Relaxed surfaces of Sc3PtCu2 (P-3m1)

Miller indices refer to the conventional cell with roughly a = 4.6 Å, c = 5.6 Å. A slab's termination, or an adsorbate's site, needn't be the most stable one. Unless it was free, the lattice is the bulk crystal's, which may come from another functional.

A (10-12) slab (10 Cu, 5 Pt and 15 Sc atoms), relaxed in r2SCAN:
30
Lattice="4.5895 0 0 0 9.7549 0 0 0 24.2058" pbc="T T F"
Sc 2.295 1.69 7.433
Sc 2.295 4.85 7.422
Sc 2.295 8.176 7.464
Cu 0 0.028 7.699
Pt 0 3.257 7.748
Cu 0 6.564 7.762
Cu 2.295 6.499 9.557
Pt 2.295 0.029 9.685
Sc 0 1.66 9.844
Cu 2.295 3.322 9.759
Sc 0 4.911 9.825
Sc 0 8.17 9.834
Sc 2.295 1.677 12.103
Cu 0 3.287 12.054
Sc 2.295 4.925 12.108
Pt 0 6.554 12.103
Sc 2.295 8.183 12.097
Cu 0 0.066 12.152
Cu 2.295 0.031 14.447
Sc 0 1.693 14.362
Sc 0 4.938 14.372
Sc 0 8.197 14.381
Pt 2.295 3.324 14.521
Cu 2.295 6.609 14.648
Cu 0 6.544 16.444
Pt 0 0.097 16.457
Cu 0 3.325 16.506
Sc 2.295 4.933 16.742
Sc 2.295 1.663 16.773
Sc 2.295 8.259 16.784

A (11-20) slab (10 Cu, 5 Pt and 15 Sc atoms), relaxed in r2SCAN:
30
Lattice="5.654 0 0 0 7.9493 0 0 0 24.0791" pbc="T T F"
Sc 2.827 0 7.392
Sc 0.889 2.605 7.412
Sc 4.765 5.344 7.412
Pt 0 0 7.697
Cu 3.678 2.705 7.679
Cu 1.976 5.244 7.679
Cu 1.948 1.361 9.613
Cu 3.706 6.588 9.613
Pt 0 3.975 9.664
Sc 4.701 1.317 9.771
Sc 2.827 3.975 9.802
Sc 0.953 6.632 9.771
Pt 0 0 12.04
Sc 2.827 0 12.04
Sc 0.934 2.649 12.04
Cu 3.728 2.6 12.04
Cu 1.926 5.349 12.04
Sc 4.72 5.3 12.04
Sc 4.701 1.317 14.308
Sc 2.827 3.975 14.277
Sc 0.953 6.632 14.308
Pt 0 3.975 14.415
Cu 1.948 1.361 14.466
Cu 3.706 6.588 14.466
Pt 0 0 16.382
Cu 3.678 2.705 16.4
Cu 1.976 5.244 16.4
Sc 2.827 0 16.687
Sc 0.889 2.605 16.667
Sc 4.765 5.344 16.667

A (0001) slab (6 Cu, 3 Pt and 9 Sc atoms), relaxed in r2SCAN with the first 8 atoms held:
18
Lattice="4.5895 0 0 -2.2948 3.9746 0 0 0 30.862" pbc="T T F"
Cu 2.295 1.325 12.104
Sc 0 2.65 13.104
Pt 0 0 14.045
Sc 2.295 1.325 14.985
Cu 0 2.65 15.985
Sc 0 0 16.872
Cu 2.295 1.325 17.758
Sc 0 2.65 18.758
Sc 0 2.65 7.507
Pt 0 0 8.493
Sc 2.295 1.325 9.306
Cu 0 2.65 10.25
Sc 0 0 11.216
Pt 0 0 19.714
Sc 2.295 1.325 20.571
Cu 0 2.65 21.899
Sc 0 0 22.498
Cu 2.295 1.325 23.028

A (10-10) slab (8 Cu, 4 Pt and 12 Sc atoms), relaxed in r2SCAN:
24
Lattice="4.5895 0 0 0 5.654 0 0 0 29.4737" pbc="T T F"
Sc 0 0.774 7.495
Cu 0 3.64 7.752
Sc 2.295 2.844 8.735
Pt 2.295 0.068 8.863
Cu 0 1.897 9.96
Sc 0 4.707 10.145
Sc 2.295 0.973 11.421
Cu 2.295 3.734 11.409
Sc 0 2.814 12.739
Pt 0 5.648 12.767
Cu 2.295 1.958 14.108
Sc 2.295 4.711 14.069
Sc 0 0.943 15.405
Cu 0 3.696 15.366
Pt 2.295 0.006 16.706
Sc 2.295 2.84 16.735
Cu 0 1.92 18.064
Sc 0 4.681 18.052
Sc 2.295 0.947 19.329
Cu 2.295 3.757 19.514
Pt 0 5.586 20.61
Sc 0 2.809 20.738
Cu 2.295 2.014 21.722
Sc 2.295 4.88 21.979

A (10-11) slab (20 Cu, 10 Pt and 30 Sc atoms), relaxed in r2SCAN:
60
Lattice="4.5895 0 0 0 13.8225 0 0 0 31.158" pbc="T T F"
Sc 0 2.507 7.588
Cu 2.295 0.938 8.242
Sc 2.295 5.959 8.44
Cu 0 7.516 8.385
Sc 0 13.051 8.424
Pt 0 4.591 9.225
Pt 2.295 11.641 9.264
Sc 0 9.996 9.514
Sc 2.295 3.076 9.733
Cu 2.295 8.296 9.765
Cu 0 1.381 9.956
Sc 2.295 0.004 10.732
Sc 0 6.93 10.763
Cu 2.295 5.463 11.147
Cu 0 12.339 11.129
Sc 2.295 10.751 11.742
Sc 0 3.867 11.852
Pt 0 9.282 12.29
Pt 2.295 2.342 12.403
Sc 2.295 7.73 12.833
Sc 0 0.793 12.86
Cu 2.295 13.051 13.413
Cu 0 6.143 13.481
Sc 0 11.573 13.903
Sc 2.295 4.679 13.964
Cu 2.295 10.095 14.524
Cu 0 3.161 14.584
Sc 0 8.505 15.004
Sc 2.295 1.585 15.052
Pt 0 0.054 15.579
Pt 2.295 6.965 15.579
Sc 2.295 12.345 16.106
Sc 0 5.425 16.154
Cu 2.295 3.835 16.634
Cu 0 10.769 16.573
Sc 2.295 9.251 17.194
Sc 0 2.357 17.255
Cu 2.295 0.879 17.745
Cu 0 7.787 17.677
Sc 2.295 6.2 18.325
Sc 0 13.137 18.298
Pt 2.295 11.588 18.755
Pt 0 4.648 18.868
Sc 0 10.063 19.306
Sc 2.295 3.179 19.416
Cu 0 1.591 20.029
Cu 2.295 8.467 20.011
Sc 2.295 0.103 20.426
Sc 0 7 20.395
Cu 0 12.549 21.202
Cu 2.295 5.634 21.393
Sc 2.295 10.854 21.425
Sc 0 3.934 21.644
Pt 2.295 2.289 21.894
Pt 0 9.339 21.933
Sc 0 0.879 22.734
Sc 2.295 7.971 22.718
Cu 0 6.414 22.773
Cu 2.295 12.992 22.916
Sc 0 11.423 23.57

A (10-13) slab (14 Cu, 7 Pt and 21 Sc atoms), relaxed in r2SCAN with the first 16 atoms held:
42
Lattice="4.5895 0 0 2.2948 13.1965 0 0 0 26.4846" pbc="T T F"
Pt 2.295 8.436 11.138
Sc 4.59 10.036 11.42
Cu 2.295 11.662 11.756
Sc 2.295 0.042 11.99
Cu 4.59 1.619 12.223
Sc 2.295 3.245 12.559
Pt 4.59 4.845 12.841
Sc 2.295 6.445 13.123
Cu 4.59 8.07 13.459
Sc 2.295 9.647 13.693
Cu 4.59 11.224 13.926
Sc 2.295 12.85 14.262
Pt 2.295 1.253 14.544
Sc 4.59 2.854 14.826
Cu 2.295 4.479 15.162
Sc 4.59 6.056 15.395
Sc 2.295 0.737 7.565
Sc 2.296 3.907 7.897
Pt 4.59 2.271 7.972
Cu 4.594 5.593 8.57
Sc 2.296 7.236 8.611
Cu 4.59 8.786 9.068
Sc 2.295 10.496 9.084
Pt 4.59 12.035 9.545
Sc 4.59 0.393 9.782
Cu 2.295 2.11 9.984
Sc 4.589 3.601 10.291
Cu 2.29 5.15 10.276
Sc 4.589 6.811 10.898
Cu 2.295 7.623 15.724
Sc 4.589 9.262 15.94
Pt 2.294 10.804 16.345
Sc 4.589 12.469 16.444
Sc 2.298 2.475 17.073
Cu 4.593 4.048 17.142
Cu 4.596 1.019 17.27
Sc 2.295 5.706 17.714
Pt 4.589 7.322 17.717
Sc 2.293 8.812 18.309
Cu 4.587 10.55 18.333
Cu 2.287 0.298 18.669
Sc 2.291 12.026 18.772
